Relaxed crystal structures

CsRbRe2O8 (I-4), relaxed in r2SCAN:
{"group": "I-4", "cell": {"a": 6.018, "c": 13.339}, "sites": [["Cs", "2b", 0, 0, 0.5], ["Rb", "2d", 0, 0.5, 0.75], ["Re", "2a", 0, 0, 0], ["Re", "2c", 0, 0.5, 0.25], ["O", "8g", 0.2132, 0.1, 0.0745], ["O", "8g", 0.8761, 0.701, 0.3239]]}

TlAlMo2O8 (P-3), relaxed in r2SCAN:
{"group": "P-3", "cell": {"a": 5.516, "c": 7.418}, "sites": [["Tl", "1b", 0, 0, 0.5], ["Al", "1a", 0, 0, 0], ["Mo", "2d", "1/3", "2/3", 0.2236], ["O", "2d", "1/3", "2/3", 0.456], ["O", "6g", 0.1998, 0.3161, 0.1495]]}

CsLaW2O8 (I-4), relaxed in r2SCAN:
{"group": "I-4", "cell": {"a": 5.635, "c": 12.37}, "sites": [["Cs", "2b", 0, 0, 0.5], ["La", "2d", 0, 0.5, 0.75], ["W", "2a", 0, 0, 0], ["W", "2c", 0, 0.5, 0.25], ["O", "8g", 0.2365, 0.0985, 0.0854], ["O", "8g", 0.8362, 0.7188, 0.3225]]}

BaPbMo2O8 (I-4), relaxed in r2SCAN:
{"group": "I-4", "cell": {"a": 5.541, "c": 12.386}, "sites": [["Ba", "2b", 0, 0, 0.5], ["Pb", "2d", 0, 0.5, 0.75], ["Mo", "2a", 0, 0, 0], ["Mo", "2c", 0, 0.5, 0.25], ["O", "8g", 0.2351, 0.1221, 0.0805], ["O", "8g", 0.8617, 0.7291, 0.3285]]}

BaPbW2O8 (P2), relaxed in r2SCAN:
{"group": "P2", "cell": {"a": 5.476, "b": 6.94, "c": 5.042, "beta": 85.15}, "sites": [["Ba", "1c", 0.5, 0.69, 0], ["Pb", "1d", 0.5, 0.2993, 0.5], ["W", "1a", 0, 0.1728, 0], ["W", "1b", 0, 0.8654, 0.5], ["O", "2e", 0.178, 0.942, 0.1788], ["O", "2e", 0.2243, 0.3372, 0.1037], ["O", "2e", 0.8023, 0.1045, 0.3223], ["O", "2e", 0.775, 0.7009, 0.4077]]}

BaPbW2O8 (I-4m2), relaxed in r2SCAN:
{"group": "I-4m2", "cell": {"a": 7.892, "c": 7.06}, "sites": [["Ba", "2b", 0, 0, 0.5], ["Pb", "2d", 0, 0.5, 0.75], ["W", "2a", 0, 0, 0], ["W", "2c", 0, 0.5, 0.25], ["O", "8i", 0.1801, 0, 0.1524], ["O", "8i", 0.3236, 0, 0.5933]]}
